Relaxed structures from a DFT study of gaseous Sn(nBu)Cl2; name: butyldichlorotin

They can include metastable forms and fragments. An ion may have rearranged or come apart. Learned potentials proposed many of the starting structures.

The neutral form of Sn(nBu)Cl2 (4 C, 2 Cl, 9 H and 1 Sn atoms, doublet), relaxed in ωB97X-D3(BJ):
16
pbc="F F F"
Sn -0.837 0.835 -2.295
C 1.401 -0.961 0.721
C -0.123 -0.848 0.696
C -0.648 0.589 0.781
C -0.183 1.521 -0.339
H 1.715 -2.016 0.746
H 1.86 -0.512 -0.173
H 1.823 -0.462 1.61
H -0.548 -1.415 1.541
H -0.516 -1.336 -0.213
H -1.749 0.572 0.807
H -0.323 1.036 1.74
H -0.588 2.538 -0.223
H 0.912 1.596 -0.418
Cl -2.847 -0.316 -1.959
Cl 0.653 -0.82 -3.02

The cation of Sn(nBu)Cl2 (4 C, 2 Cl, 9 H and 1 Sn atoms, charge +1, singlet), relaxed in ωB97X-D3(BJ):
16
pbc="F F F"
Sn 1.809 0.56 -0.098
C -0.21 -0.876 -1.205
C -1.252 -0.683 -0.101
C -1.042 0.585 0.735
C 0.334 0.667 1.402
H -0.039 0.042 -1.803
H -0.519 -1.627 -1.95
H 0.744 -1.339 -0.848
H -1.264 -1.572 0.55
H -2.247 -0.629 -0.567
H -1.203 1.48 0.109
H -1.799 0.632 1.533
H 0.501 1.616 1.933
H 0.542 -0.171 2.085
Cl 3.586 -0.818 -0.088
Cl 2.06 2.135 -1.686

The anion of Sn(nBu)Cl2 (4 C, 2 Cl, 9 H and 1 Sn atoms, charge -1, singlet), relaxed in ωB97X-D3(BJ):
16
pbc="F F F"
Sn 0.571 -2.007 -2.484
C 0.03 0.802 2.41
C -0.025 0.998 0.894
C 0.248 -0.285 0.1
C 0.201 -0.12 -1.418
H -0.711 0.054 2.738
H 1.024 0.439 2.727
H -0.174 1.739 2.957
H 0.704 1.772 0.592
H -1.018 1.388 0.606
H -0.489 -1.052 0.404
H 1.237 -0.68 0.408
H -0.789 0.238 -1.746
H 0.949 0.621 -1.76
Cl -1.639 -2.9 -1.781
Cl -0.119 -1.009 -4.646

The neutral form of Sn(nBu)Cl (4 C, 1 Cl, 9 H and 1 Sn atoms, singlet), relaxed in ωB97X-D3(BJ):
15
pbc="F F F"
Sn -0.469 1.106 -2.15
C -0.375 -1.515 -0.421
C -0.139 -0.832 0.926
C 0.488 0.562 0.819
C -0.335 1.544 -0.024
H -0.653 -2.574 -0.305
H 0.527 -1.481 -1.055
H -1.223 -1.063 -0.976
H -1.096 -0.768 1.475
H 0.522 -1.471 1.536
H 0.626 0.963 1.839
H 1.499 0.471 0.385
H 0.112 2.555 0.032
H -1.363 1.634 0.371
Cl 1.881 0.867 -2.452

The cation of Sn(nBu)Cl (4 C, 1 Cl, 9 H and 1 Sn atoms, charge +1, doublet), relaxed in ωB97X-D3(BJ):
15
pbc="F F F"
Sn -0.202 0.987 -2.133
C -0.387 -1.488 -0.448
C -0.212 -0.827 0.919
C 0.44 0.56 0.864
C -0.319 1.608 0.092
H -0.67 -2.547 -0.359
H 0.548 -1.477 -1.04
H -1.23 -1.051 -1.029
H -1.187 -0.763 1.428
H 0.421 -1.471 1.547
H 0.512 0.972 1.891
H 1.482 0.495 0.507
H 0.166 2.592 -0.002
H -1.4 1.681 0.278
Cl 2.037 0.729 -2.515

The anion of Sn(nBu)Cl (4 C, 1 Cl, 9 H and 1 Sn atoms, charge -1, doublet), relaxed in ωB97X-D3(BJ):
15
pbc="F F F"
Sn 2.259 -2.629 -0.878
C -0.829 1.848 0.908
C -0.78 0.758 -0.165
C 0.445 -0.159 -0.05
C 0.526 -1.259 -1.107
H -1.721 2.491 0.807
H -0.846 1.404 1.918
H 0.061 2.498 0.852
H -0.792 1.224 -1.168
H -1.695 0.14 -0.107
H 1.359 0.464 -0.093
H 0.45 -0.625 0.952
H 0.581 -0.818 -2.122
H -0.388 -1.881 -1.076
Cl 1.371 -3.455 1.329
